Relaxed point defects in In7As5Te3 (P3m1)

Each is one defect in a periodic cell, named by the atoms that it adds and removes. Nearby atoms may have rearranged, and its site needn't be the most stable one. Unless it was free, the lattice is the bulk crystal's, which may come from another functional.

One Te vacancy (As20In28Te11, charge +2), relaxed in r2SCAN+rVV10:
59
Lattice="-4.3112 7.4673 -7.1162 4.3112 -7.4673 -7.1162 -12.9337 -7.4673 0" pbc="T T T"
As -4.287 -2.493 -11.955
As -6.431 -6.228 -11.487
As -8.58 -2.457 -11.527
As -2.134 1.224 -11.463
As -10.787 -6.237 -11.431
As -0.004 -2.463 -11.414
In -10.575 -8.827 -10.838
In -4.287 -4.826 -10.78
In -6.301 -1.323 -10.783
In -12.956 -4.874 -10.688
In -8.576 -4.946 -10.678
In -2.318 -1.311 -10.732
As -4.315 2.403 -8.072
Te -8.696 -12.152 -7.973
Te -10.636 -8.774 -7.959
As -8.629 -4.954 -8.015
As -0.02 -5.012 -8.005
Te -6.724 -8.853 -7.926
Te -1.881 -8.871 -7.928
Te -4.316 -4.708 -7.925
Te -13.026 -4.595 -7.883
Te -6.239 -1.451 -7.927
Te -11.083 -1.366 -7.923
Te -2.462 -1.392 -7.897
Te -8.62 2.761 -7.916
In -10.784 -6.103 -7.072
In -0.066 -2.567 -7.067
In -6.462 1.19 -7.054
In -4.295 -9.96 -7.049
In -6.521 -6.199 -7.032
In -2.146 -6.228 -7.029
In 2.089 -6.185 -6.961
In -8.668 -2.522 -7.022
In -2.199 1.244 -7.003
In -10.809 1.262 -6.992
In -6.397 -13.156 -6.833
In -4.705 4.613 -6.816
As -12.874 -2.495 -4.871
As -8.42 -10.058 -4.808
As -4.29 -2.496 -4.835
As -2.19 -6.251 -4.396
As -10.782 -6.229 -4.417
As -6.424 -6.219 -4.398
As 0.013 -2.466 -4.413
As -8.603 -2.443 -4.392
As -6.488 1.222 -4.413
As -2.142 1.242 -4.38
In -10.552 -8.828 -4.182
In -12.934 -4.841 -3.715
In -4.292 -4.821 -3.656
In -10.871 -1.302 -3.654
In -6.305 -1.314 -3.668
In -2.269 -1.304 -3.706
In -6.49 -8.732 -3.621
In -8.6 -4.96 -3.647
In -0.019 -4.98 -3.647
In -4.325 2.453 -3.552
As -8.571 -4.958 -0.951
Te -2.369 -1.329 -0.847

One Te vacancy (As20In28Te11, charge -2), relaxed in r2SCAN+rVV10:
59
Lattice="-4.3112 7.4673 -7.1162 4.3112 -7.4673 -7.1162 -12.9337 -7.4673 0" pbc="T T T"
As -4.323 -2.465 -11.933
As -10.819 -6.261 -11.766
As 0.07 -2.44 -11.808
As -2.157 1.251 -11.589
As -6.472 -6.202 -11.505
As -8.679 -2.451 -11.503
In -12.913 -4.827 -10.899
In -2.172 -1.315 -10.921
In -10.724 -8.728 -10.779
In -8.721 -5.005 -10.761
In -4.312 -4.812 -10.798
In -6.369 -1.289 -10.791
As 0.026 -4.887 -8.077
As -8.757 -5.018 -8.032
Te -12.92 -4.791 -7.969
Te -2.285 -1.427 -8.015
As -4.334 2.424 -8.042
Te -8.608 2.75 -7.963
Te -8.525 -12.24 -7.889
Te -10.528 -8.866 -7.926
Te -6.723 -8.842 -7.903
Te -1.862 -8.816 -7.948
Te -4.334 -4.714 -7.937
Te -6.32 -1.433 -7.928
Te -11.107 -1.322 -7.924
In -3.916 5.022 -7.468
In -14.914 0.859 -7.412
In -6.585 -6.164 -7.059
In -2.068 -6.157 -7.089
In 2.118 -6.203 -7.126
In -2.222 1.221 -7.058
In -4.285 -9.949 -7.035
In -8.74 -2.569 -7.038
In -6.431 1.236 -7.043
In -10.847 1.331 -7.042
In 0.049 -2.527 -6.869
In -10.789 -6.281 -6.849
As -12.993 -2.459 -4.812
As -4.292 -2.472 -4.844
As -6.489 -6.201 -4.422
As -2.172 -6.21 -4.444
As -8.645 -2.451 -4.399
As -2.108 1.217 -4.406
As -6.474 1.264 -4.4
As -9.044 -9.731 -4.321
As -10.819 -6.42 -4.197
As 0.164 -2.365 -4.231
In -6.674 -8.758 -3.696
In -12.88 -4.822 -3.662
In -4.322 -4.828 -3.723
In -2.221 -1.36 -3.666
In -10.937 -1.299 -3.687
In -6.328 -1.298 -3.699
In -4.261 2.58 -3.69
In -8.686 -4.973 -3.565
In 0.005 -4.935 -3.591
In -10.661 -8.766 -2.366
As -8.618 -4.895 -0.901
Te -2.305 -1.424 -0.807

One Te vacancy (As20In28Te11, charge -1, atomic moments summing to 0.6 μB), relaxed in r2SCAN+rVV10:
59
Lattice="-4.3112 7.4673 -7.1162 4.3112 -7.4673 -7.1162 -12.9337 -7.4673 0" pbc="T T T"
As -4.321 -2.467 -11.94
As 0.076 -2.422 -11.754
As -10.816 -6.287 -11.719
As -2.16 1.253 -11.571
As -6.457 -6.214 -11.51
As -8.667 -2.473 -11.509
In -12.908 -4.858 -10.874
In -2.193 -1.311 -10.904
In -8.698 -5.02 -10.759
In -4.308 -4.809 -10.795
In -6.366 -1.301 -10.792
In -10.707 -8.743 -10.726
As 0 -4.895 -8.066
Te -1.929 -8.816 -7.952
As -8.712 -5.019 -8.033
Te -12.882 -4.797 -7.957
Te -2.295 -1.413 -7.998
As -4.272 2.531 -8.028
Te -8.631 2.786 -7.952
Te -8.529 -12.259 -7.889
Te -10.477 -8.906 -7.881
Te -6.716 -8.853 -7.915
Te -4.335 -4.671 -7.933
Te -11.091 -1.362 -7.925
Te -6.289 -1.366 -7.927
In -15.019 0.797 -7.355
In -3.877 5.15 -7.393
In -6.547 -6.177 -7.062
In -2.104 -6.154 -7.07
In 2.091 -6.189 -7.103
In -2.201 1.24 -7.052
In -4.32 -10.03 -7.037
In -8.694 -2.562 -7.044
In -10.831 1.29 -7.044
In -6.406 1.325 -7.048
In -10.744 -6.294 -6.88
In 0.056 -2.514 -6.905
As -4.31 -2.473 -4.836
As -12.999 -2.449 -4.816
As -8.955 -9.788 -4.413
As -6.475 -6.217 -4.423
As -2.18 -6.217 -4.426
As -8.647 -2.464 -4.404
As -2.118 1.227 -4.4
As -6.476 1.27 -4.406
As 0.073 -2.395 -4.255
As -10.83 -6.349 -4.223
In -6.641 -8.765 -3.685
In -12.916 -4.798 -3.66
In -4.324 -4.827 -3.701
In -10.93 -1.303 -3.691
In -6.349 -1.295 -3.702
In -4.274 2.575 -3.678
In -8.654 -4.979 -3.558
In -0.002 -4.956 -3.575
In -2.276 -1.332 -3.647
In -10.768 -8.745 -2.734
As -8.662 -5.011 -0.896
Te -2.27 -1.41 -0.794

One Te vacancy (As20In28Te11, charge -3, atomic moments summing to 0.6 μB), relaxed in r2SCAN+rVV10:
59
Lattice="-4.3112 7.4673 -7.1162 4.3112 -7.4673 -7.1162 -12.9337 -7.4673 0" pbc="T T T"
As -4.294 -2.457 -11.908
As -10.786 -6.276 -11.725
As 0.049 -2.451 -11.733
As -2.149 1.261 -11.56
As -6.47 -6.2 -11.518
As -8.626 -2.466 -11.521
In -12.863 -4.869 -10.884
In -2.159 -1.304 -10.861
In -4.305 -4.822 -10.807
In -6.347 -1.3 -10.779
In -10.742 -8.728 -10.733
In -8.713 -5.003 -10.736
As -8.726 -4.989 -8.033
As -0.003 -4.904 -8.048
Te -12.999 -4.713 -7.974
Te -2.359 -1.367 -7.983
As -4.346 2.622 -7.992
Te -8.499 -12.353 -7.895
Te -6.728 -8.853 -7.902
Te -10.568 -8.834 -7.893
Te -1.858 -8.828 -7.937
Te -4.344 -4.748 -7.932
Te -6.324 -1.417 -7.915
Te -11.112 -1.34 -7.927
Te -8.636 2.733 -7.948
In -14.996 0.519 -7.394
In -3.751 5.297 -7.423
In -4.286 -10.025 -7.068
In -2.079 -6.18 -7.052
In 2.097 -6.2 -7.101
In -10.907 1.337 -7.062
In -6.389 1.28 -7.06
In -2.294 1.291 -7.051
In -6.6 -6.188 -7.032
In -8.74 -2.553 -7.013
In -10.826 -6.196 -6.93
In -0.013 -2.515 -6.91
As -13.003 -2.461 -4.779
As -4.276 -2.467 -4.822
As -8.811 -9.849 -4.589
As -6.486 -6.207 -4.394
As -2.16 -6.212 -4.405
As -8.64 -2.452 -4.373
As -2.129 1.234 -4.397
As -6.467 1.26 -4.407
As -10.816 -6.347 -4.301
As 0.115 -2.39 -4.286
In -6.599 -8.781 -3.698
In -4.319 -4.828 -3.705
In -10.94 -1.29 -3.676
In -6.322 -1.293 -3.688
In -12.899 -4.827 -3.639
In -2.225 -1.327 -3.626
In -4.28 2.584 -3.635
In -8.685 -4.974 -3.525
In 0.018 -4.932 -3.538
In -10.587 -8.791 -2.844
As -8.764 -5.006 -0.866
Te -2.293 -1.415 -0.788

One As vacancy (As19In28Te12, charge +3), relaxed in r2SCAN+rVV10:
59
Lattice="-4.3112 7.4673 -7.1162 4.3112 -7.4673 -7.1162 -12.9337 -7.4673 0" pbc="T T T"
In -10.765 -6.197 -14.189
As -4.29 -2.545 -12.009
As -10.671 -6.271 -11.553
As -8.502 -2.534 -11.596
As -2.267 1.17 -11.61
As -6.42 -6.237 -11.466
As 0.015 -2.453 -11.485
In -10.603 -8.832 -10.788
In -4.267 -4.838 -10.768
In -2.311 -1.379 -10.804
In -6.248 -1.325 -10.806
In -12.956 -5.658 -10.576
In -8.56 -4.971 -10.609
In -4.347 2.464 -10.618
In -10.141 -0.876 -10.54
As -0.025 -4.991 -8.056
As -8.632 -4.97 -7.974
Te -12.96 -4.689 -7.982
Te -14.868 -1.401 -7.983
Te -11.012 -1.378 -7.959
Te -2.429 -1.362 -7.954
As -4.333 2.479 -7.981
Te -8.63 -12.124 -7.889
Te -10.516 -8.868 -7.891
Te -6.76 -8.88 -7.875
Te -1.878 -8.862 -7.924
Te -4.295 -4.662 -7.922
Te -6.238 -1.408 -7.946
Te -8.644 2.766 -7.944
In -4.305 -9.969 -7.126
In -10.754 -6.214 -7.072
In -6.472 -6.209 -7.125
In 2.097 -6.216 -7.143
In -0.032 -2.539 -7.145
In -2.128 -6.211 -7.045
In -8.607 -2.545 -6.973
In -6.47 1.238 -7.049
In -10.819 1.287 -6.971
In -2.238 1.26 -6.987
In -4.35 4.903 -6.987
As -12.896 -2.466 -4.882
As -4.341 -2.454 -4.892
As -6.44 -6.094 -4.479
As -0.121 -2.555 -4.496
As -2.178 -6.245 -4.407
As -10.765 -6.106 -4.436
As -8.614 -2.444 -4.352
As -6.483 1.225 -4.422
As -2.111 1.238 -4.367
In -12.947 -4.763 -3.67
In -4.258 -4.759 -3.688
In -6.32 -1.293 -3.655
In -2.348 -1.313 -3.687
In -10.896 -1.311 -3.642
In -4.317 2.481 -3.609
In -11.386 -8.391 -3.464
In -8.582 -4.929 -3.493
As -8.621 -4.991 -0.858
Te -2.401 -1.413 -0.837

One As vacancy (As19In28Te12, charge -3), relaxed in r2SCAN+rVV10:
59
Lattice="-4.3112 7.4673 -7.1162 4.3112 -7.4673 -7.1162 -12.9337 -7.4673 0" pbc="T T T"
In -10.709 -6.296 -14.068
As -4.251 -2.5 -11.909
As -6.453 -6.264 -11.516
As 0.068 -2.442 -11.481
As -10.874 -6.233 -11.434
As -8.668 -2.414 -11.431
As -2.058 1.286 -11.439
In -12.9 -4.294 -11.152
In -8.651 -4.972 -10.753
In -4.321 -4.854 -10.799
In -6.324 -1.357 -10.816
In -2.228 -1.268 -10.786
In -10.574 -8.748 -10.718
Te -12.944 -4.704 -8.063
Te -14.879 -1.377 -8.052
Te -11.042 -1.391 -8.064
As -8.654 -4.998 -8.034
As -0.012 -4.983 -8.022
As -4.317 2.491 -8.019
Te -1.956 -8.852 -7.934
Te -4.338 -4.723 -7.931
Te -6.277 -1.388 -7.922
Te -2.388 -1.347 -7.912
Te -8.655 2.742 -7.914
Te -8.623 -12.179 -7.799
Te -10.561 -8.833 -7.812
Te -6.69 -8.837 -7.814
In -8.721 -2.539 -7.069
In -10.87 1.192 -7.067
In -2.129 -6.201 -7.016
In -10.816 -6.116 -6.965
In -6.431 1.27 -7.036
In -2.151 1.33 -7.029
In -4.254 4.945 -7.023
In -4.294 -10.078 -6.923
In 2.065 -6.216 -6.938
In -6.564 -6.143 -6.916
In -0.044 -2.565 -6.947
As -4.288 -2.452 -4.794
As -12.898 -2.49 -4.749
As -2.179 -6.241 -4.378
As -8.647 -2.468 -4.402
As -6.471 1.234 -4.39
As -2.078 1.276 -4.37
As -10.831 -6.31 -4.33
As -6.426 -6.317 -4.308
As 0.079 -2.43 -4.332
In -7.044 -9.06 -4.04
In -10.18 -9.032 -4.011
In -4.338 -4.814 -3.688
In -6.358 -1.328 -3.688
In -2.216 -1.3 -3.679
In -8.631 -5.017 -3.637
In 0.018 -4.969 -3.621
In -12.859 -4.807 -3.583
In -10.89 -1.314 -3.583
In -4.279 2.503 -3.593
As -8.659 -4.995 -0.919
Te -2.371 -1.38 -0.805

One As vacancy (As19In28Te12, charge +1), relaxed in r2SCAN+rVV10:
59
Lattice="-4.3112 7.4673 -7.1162 4.3112 -7.4673 -7.1162 -12.9337 -7.4673 0" pbc="T T T"
In -10.734 -6.199 -14.166
As -4.32 -2.447 -11.929
As -10.828 -6.165 -11.521
As -6.426 -6.233 -11.515
As -8.718 -2.474 -11.521
As 0.008 -2.447 -11.52
As -2.07 1.328 -11.507
In -10.657 -8.75 -10.752
In -4.292 -4.805 -10.779
In -12.9 -4.6 -10.803
In -6.407 -1.307 -10.772
In -2.254 -1.267 -10.777
In -8.607 -4.982 -10.725
As -8.63 -4.982 -8.048
As -0.012 -4.987 -8.034
As -4.331 2.475 -8.035
Te -8.624 -12.136 -7.871
Te -10.519 -8.867 -7.868
Te -6.731 -8.865 -7.88
Te -1.918 -8.87 -7.918
Te -12.934 -4.653 -7.911
Te -4.327 -4.695 -7.916
Te -14.822 -1.4 -7.915
Te -11.04 -1.397 -7.937
Te -6.236 -1.395 -7.919
Te -2.385 -1.376 -7.92
Te -8.631 2.762 -7.921
In -10.742 -6.194 -7.054
In -2.133 -6.212 -7.051
In -4.321 -10.025 -7.04
In -6.53 -6.199 -7.04
In 2.099 -6.187 -7.026
In -8.639 -2.553 -7.044
In -0.003 -2.559 -7.029
In -10.837 1.261 -7.043
In -6.443 1.256 -7.028
In -2.21 1.282 -7.045
In -4.312 4.908 -7.045
As -12.928 -2.484 -4.788
As -4.279 -2.522 -4.813
As -10.754 -6.29 -4.409
As -6.5 -6.325 -4.404
As -2.171 -6.236 -4.413
As -8.607 -2.453 -4.402
As 0.098 -2.464 -4.394
As -6.479 1.236 -4.39
As -2.111 1.231 -4.401
In -10.478 -8.861 -3.682
In -6.82 -8.93 -3.711
In -4.335 -4.903 -3.659
In -6.306 -1.317 -3.664
In -2.235 -1.315 -3.657
In -8.613 -4.968 -3.609
In 0.003 -4.982 -3.599
In -12.906 -4.851 -3.637
In -10.891 -1.313 -3.644
In -4.293 2.498 -3.592
As -8.626 -4.985 -0.932
Te -2.387 -1.374 -0.801

One As vacancy (As19In28Te12, charge -1), relaxed in r2SCAN+rVV10:
59
Lattice="-4.3112 7.4673 -7.1162 4.3112 -7.4673 -7.1162 -12.9337 -7.4673 0" pbc="T T T"
In -10.692 -6.294 -14.118
As -4.412 -2.499 -11.918
As -10.858 -6.304 -11.494
As -6.488 -6.24 -11.537
As -0.006 -2.46 -11.479
As -8.912 -2.425 -11.488
As -2.044 1.227 -11.438
In -12.857 -4.461 -11.075
In -8.702 -4.983 -10.766
In -4.35 -4.853 -10.795
In -6.521 -1.319 -10.8
In -2.346 -1.327 -10.783
In -10.61 -8.813 -10.735
As -8.65 -4.989 -8.064
As 0.014 -4.997 -8.01
Te -12.935 -4.746 -8.03
Te -11.045 -1.405 -8.002
As -4.3 2.451 -8.018
Te -1.957 -8.865 -7.91
Te -6.73 -8.833 -7.884
Te -4.318 -4.701 -7.934
Te -14.805 -1.458 -7.95
Te -6.257 -1.39 -7.94
Te -2.352 -1.401 -7.891
Te -8.636 2.747 -7.925
Te -8.609 -12.209 -7.814
Te -10.486 -8.869 -7.834
In -8.668 -2.554 -7.066
In -10.857 1.23 -7.076
In -4.355 -10.046 -6.994
In -10.782 -6.169 -7.034
In -6.543 -6.154 -7.015
In -2.122 -6.2 -7.029
In 0.037 -2.566 -6.971
In -6.43 1.26 -7.031
In -2.148 1.274 -7.03
In -4.278 4.885 -7.01
In 2.081 -6.239 -6.935
As -12.922 -2.544 -4.789
As -4.2 -2.435 -4.784
As -6.438 -6.25 -4.393
As -10.798 -6.184 -4.39
As -2.153 -6.207 -4.39
As -8.602 -2.405 -4.415
As -6.488 1.247 -4.389
As -2.092 1.246 -4.372
As 0.284 -2.425 -4.341
In -7.166 -8.836 -3.822
In -10.187 -8.706 -3.737
In -4.302 -4.816 -3.684
In -10.918 -1.313 -3.655
In -6.289 -1.299 -3.668
In 0.078 -4.982 -3.6
In -8.597 -4.928 -3.644
In -12.92 -4.825 -3.568
In -2.099 -1.307 -3.645
In -4.293 2.491 -3.578
As -8.647 -4.988 -0.943
Te -2.355 -1.407 -0.796

One As vacancy (As19In28Te12, charge +2, atomic moments summing to 0.5 μB), relaxed in r2SCAN+rVV10:
59
Lattice="-4.3112 7.4673 -7.1162 4.3112 -7.4673 -7.1162 -12.9337 -7.4673 0" pbc="T T T"
In -10.746 -6.224 -14.116
As -4.249 -2.51 -11.98
As -8.486 -2.575 -11.581
As -6.412 -6.251 -11.466
As -10.824 -6.23 -11.493
As 0.032 -2.48 -11.496
As -2.138 1.221 -11.542
In -12.968 -4.764 -10.851
In -10.639 -8.777 -10.752
In -4.272 -4.822 -10.772
In -6.247 -1.334 -10.797
In -2.241 -1.327 -10.797
In -8.621 -5.055 -10.668
In -4.314 2.403 -10.677
In -10.184 -0.944 -10.566
As -0.019 -5.004 -8.056
As -8.645 -5.011 -8.009
Te -12.96 -4.697 -7.952
Te -14.842 -1.422 -7.969
Te -11.022 -1.409 -7.958
Te -2.424 -1.386 -7.952
As -4.325 2.457 -8.019
Te -8.622 -12.18 -7.894
Te -10.499 -8.908 -7.859
Te -6.749 -8.901 -7.855
Te -1.891 -8.865 -7.932
Te -4.311 -4.681 -7.92
Te -6.259 -1.408 -7.932
Te -8.644 2.755 -7.929
In -4.298 -10.002 -7.106
In -10.793 -6.235 -7.115
In -6.493 -6.224 -7.115
In 2.078 -6.215 -7.05
In -0.029 -2.553 -7.133
In -2.129 -6.214 -7.048
In -8.621 -2.594 -6.985
In -6.451 1.246 -7.042
In -10.815 1.256 -6.975
In -2.207 1.253 -7.036
In -4.33 4.876 -7.003
As -4.328 -2.467 -4.871
As -12.923 -2.437 -4.836
As -10.794 -6.133 -4.457
As -6.451 -6.125 -4.464
As -0.114 -2.579 -4.483
As -2.196 -6.26 -4.408
As -8.618 -2.48 -4.357
As -6.489 1.22 -4.413
As -2.109 1.228 -4.4
In -12.961 -4.768 -3.666
In -4.271 -4.778 -3.671
In -6.329 -1.307 -3.665
In -2.326 -1.309 -3.677
In -10.892 -1.326 -3.627
In -4.305 2.462 -3.611
In -11.325 -8.446 -3.47
In -8.618 -4.972 -3.496
As -8.624 -5.019 -0.858
Te -2.374 -1.402 -0.829

One As vacancy (As19In28Te12, charge -2, atomic moments summing to 0.6 μB), relaxed in r2SCAN+rVV10:
59
Lattice="-4.3112 7.4673 -7.1162 4.3112 -7.4673 -7.1162 -12.9337 -7.4673 0" pbc="T T T"
In -10.706 -6.293 -14.099
As -4.31 -2.491 -11.911
As -10.848 -6.273 -11.467
As -6.457 -6.253 -11.528
As -8.771 -2.424 -11.471
As 0.031 -2.447 -11.476
As -2.04 1.288 -11.441
In -12.835 -4.388 -11.083
In -8.66 -4.978 -10.761
In -4.324 -4.849 -10.798
In -6.41 -1.34 -10.81
In -2.273 -1.274 -10.781
In -10.598 -8.78 -10.71
As -8.652 -4.997 -8.051
As -0.002 -4.984 -8.015
Te -12.947 -4.709 -8.034
Te -14.852 -1.413 -8.004
Te -11.044 -1.4 -8.039
As -4.312 2.479 -8.015
Te -1.95 -8.858 -7.927
Te -6.707 -8.843 -7.855
Te -4.327 -4.715 -7.931
Te -6.267 -1.391 -7.93
Te -2.381 -1.368 -7.902
Te -8.647 2.744 -7.924
Te -8.615 -12.177 -7.802
Te -10.531 -8.846 -7.811
In -8.695 -2.55 -7.071
In -10.862 1.208 -7.072
In -4.317 -10.068 -6.97
In -6.554 -6.157 -6.97
In -2.124 -6.204 -7.022
In -10.804 -6.133 -6.994
In -0.016 -2.562 -6.955
In -6.431 1.265 -7.037
In -2.157 1.306 -7.023
In -4.269 4.925 -7.014
In 2.078 -6.215 -6.941
As -12.922 -2.503 -4.77
As -4.251 -2.457 -4.79
As -6.443 -6.317 -4.354
As -10.831 -6.238 -4.357
As -2.163 -6.226 -4.383
As -8.623 -2.448 -4.412
As -6.477 1.236 -4.393
As -2.092 1.262 -4.366
As 0.166 -2.423 -4.335
In -7.108 -9.002 -3.933
In -10.186 -8.86 -3.886
In -4.333 -4.838 -3.689
In -6.326 -1.32 -3.684
In -2.17 -1.307 -3.659
In -8.618 -4.988 -3.645
In 0.044 -4.966 -3.607
In -12.898 -4.802 -3.576
In -10.901 -1.319 -3.627
In -4.291 2.5 -3.584
As -8.651 -4.999 -0.935
Te -2.369 -1.386 -0.794

One In vacancy (As20In27Te12, charge -3), relaxed in r2SCAN+rVV10:
59
Lattice="-4.3112 7.4673 -7.1162 4.3112 -7.4673 -7.1162 -12.9337 -7.4673 0" pbc="T T T"
In -10.585 -6.11 -14.196
As -6.468 -6.217 -11.883
As -4.315 -2.52 -11.899
As -10.764 -6.2 -11.531
As -8.642 -2.49 -11.534
As 0.012 -2.458 -11.509
As -2.117 1.242 -11.496
In -10.622 -8.748 -10.821
In -4.451 -4.931 -10.814
In -12.889 -4.809 -10.787
In -6.37 -1.336 -10.793
In -2.289 -1.324 -10.784
In -8.487 -5.03 -10.726
In -10.857 -1.313 -10.644
Te -1.957 -8.853 -7.951
Te -6.647 -8.833 -7.953
As -8.609 -4.964 -8.043
As -0.023 -4.997 -8.018
As -4.354 2.472 -8.01
Te -8.613 -12.19 -7.908
Te -10.577 -8.824 -7.928
Te -12.928 -4.664 -7.905
Te -4.339 -4.699 -7.949
Te -14.882 -1.366 -7.915
Te -6.279 -1.381 -7.923
Te -2.396 -1.369 -7.912
Te -10.965 -1.108 -7.885
Te -8.821 2.641 -7.892
In -4.324 -10.192 -7.075
In -8.762 -2.502 -7.075
In -6.581 1.311 -7.096
In -10.71 -6.16 -7.021
In -6.536 -6.195 -6.978
In -2.17 -6.221 -7.039
In 2.112 -6.222 -7.031
In -0.013 -2.557 -7.015
In -2.205 1.296 -7.025
In -4.335 4.926 -7.043
As -8.575 -9.918 -4.791
As -12.877 -2.454 -4.788
As -4.308 -2.52 -4.802
As -10.765 -6.208 -4.379
As -6.445 -6.233 -4.376
As -2.194 -6.234 -4.395
As -8.647 -2.486 -4.419
As 0.009 -2.46 -4.373
As -6.518 1.247 -4.43
As -2.123 1.25 -4.374
In -10.622 -8.763 -3.664
In -12.901 -4.798 -3.658
In -6.371 -1.313 -3.718
In -2.297 -1.314 -3.661
In -10.843 -1.133 -3.689
In -0.007 -4.99 -3.578
In -4.34 2.483 -3.599
In -4.315 -4.832 -3.541
In -8.594 -4.95 -3.424
As -8.288 -5.186 -0.8
Te -2.454 -1.415 -0.79

One In vacancy (As20In27Te12, charge -2, atomic moments summing to 0.6 μB), relaxed in r2SCAN+rVV10:
59
Lattice="-4.3112 7.4673 -7.1162 4.3112 -7.4673 -7.1162 -12.9337 -7.4673 0" pbc="T T T"
In -10.631 -6.102 -14.2
As -4.302 -2.537 -11.917
As -6.478 -6.203 -11.827
As -10.775 -6.21 -11.54
As -8.632 -2.471 -11.536
As 0.019 -2.459 -11.491
As -2.123 1.234 -11.494
In -10.61 -8.752 -10.817
In -4.438 -4.928 -10.799
In -12.893 -4.825 -10.786
In -6.344 -1.356 -10.787
In -2.288 -1.334 -10.786
In -8.523 -5.009 -10.74
As -8.667 -4.934 -8.062
Te -6.668 -8.824 -7.952
As -0.039 -5.003 -8.012
As -4.372 2.498 -8.02
Te -8.652 -12.174 -7.906
Te -1.93 -8.907 -7.944
Te -10.549 -8.834 -7.924
Te -12.937 -4.66 -7.914
Te -4.305 -4.727 -7.942
Te -14.859 -1.35 -7.916
Te -6.207 -1.416 -7.911
Te -2.382 -1.356 -7.91
Te -10.744 -0.742 -7.902
Te -9.011 2.256 -7.902
In -4.336 -10.162 -7.077
In -8.704 -2.486 -7.066
In -6.529 1.269 -7.067
In -2.156 -6.268 -7.025
In -10.74 -6.177 -7.021
In -6.561 -6.164 -7.035
In 2.085 -6.219 -7.019
In -0.001 -2.552 -7.024
In -2.233 1.311 -7.016
In -4.306 4.941 -7.018
As -12.872 -2.452 -4.809
As -4.299 -2.535 -4.76
As -8.562 -9.913 -4.749
As -2.191 -6.257 -4.382
As -10.782 -6.211 -4.384
As -6.486 -6.203 -4.428
As -8.653 -2.472 -4.417
As 0.019 -2.464 -4.384
As -6.513 1.239 -4.413
As -2.125 1.254 -4.375
In -10.63 -8.758 -3.657
In -12.904 -4.788 -3.661
In -6.371 -1.32 -3.701
In -2.271 -1.309 -3.666
In -10.856 -1.136 -3.683
In -6.528 -8.73 -3.568
In -0.01 -4.99 -3.591
In -4.335 -4.871 -3.574
In -4.335 2.481 -3.588
In -8.628 -4.939 -3.437
As -8.346 -5.156 -0.812
Te -2.42 -1.426 -0.8

One interstitial Te atom (As20In28Te13, charge -2), loosely relaxed in r2SCAN+rVV10:
61
Lattice="-4.3112 7.4673 -7.1162 4.3112 -7.4673 -7.1162 -12.9337 -7.4673 0" pbc="T T T"
In -10.681 -6.152 -14
As -4.315 -2.493 -11.96
As -6.441 -6.225 -11.507
As -8.612 -2.465 -11.505
As -10.826 -6.243 -11.385
As 0.002 -2.429 -11.444
As -2.106 1.218 -11.447
In -4.312 -4.822 -10.786
In -6.331 -1.326 -10.786
In -8.624 -4.979 -10.685
In -10.576 -8.826 -10.592
In -12.94 -4.742 -10.586
In -2.353 -1.355 -10.605
Te -0.047 -0.022 -8.465
As 0.022 -4.948 -8.057
As -4.272 2.501 -8.056
Te -1.847 -8.794 -7.967
As -8.676 -5.004 -8.018
Te -8.548 2.799 -7.963
Te -8.574 -12.311 -7.941
Te -6.641 -8.959 -7.921
Te -4.421 -4.787 -7.914
Te -2.959 -1.702 -7.851
Te -6.36 -1.428 -7.917
Te -14.95 -1.253 -7.931
Te -11.089 -1.275 -7.923
Te -10.006 -9.142 -7.841
Te -12.934 -4.093 -7.835
In -10.836 -6.264 -7.173
In -2.108 -6.144 -7.068
In 0.021 -2.458 -7.147
In -2.128 1.242 -7.14
In -6.375 1.255 -7.07
In -4.213 -9.975 -7.039
In -6.605 -6.302 -7.038
In 2.098 -6.19 -6.969
In -8.764 -2.559 -7.04
In -10.754 1.336 -7.04
In -4.308 4.92 -6.963
As -8.62 -9.952 -4.806
As -12.927 -2.482 -4.811
As -4.309 -2.493 -4.795
As -10.807 -6.238 -4.501
As 0.01 -2.444 -4.485
As -2.117 1.232 -4.478
As -6.473 -6.24 -4.396
As -2.158 -6.237 -4.423
As -8.641 -2.484 -4.396
As -6.479 1.246 -4.425
In -6.589 -8.783 -3.664
In -10.658 -8.748 -3.689
In -12.908 -4.851 -3.699
In -4.308 -4.863 -3.701
In -10.899 -1.312 -3.662
In -6.361 -1.305 -3.706
In -2.246 -1.297 -3.701
In -8.66 -4.998 -3.577
In 0.026 -4.945 -3.63
In -4.275 2.497 -3.63
As -8.598 -4.959 -0.887
Te -2.35 -1.359 -0.826
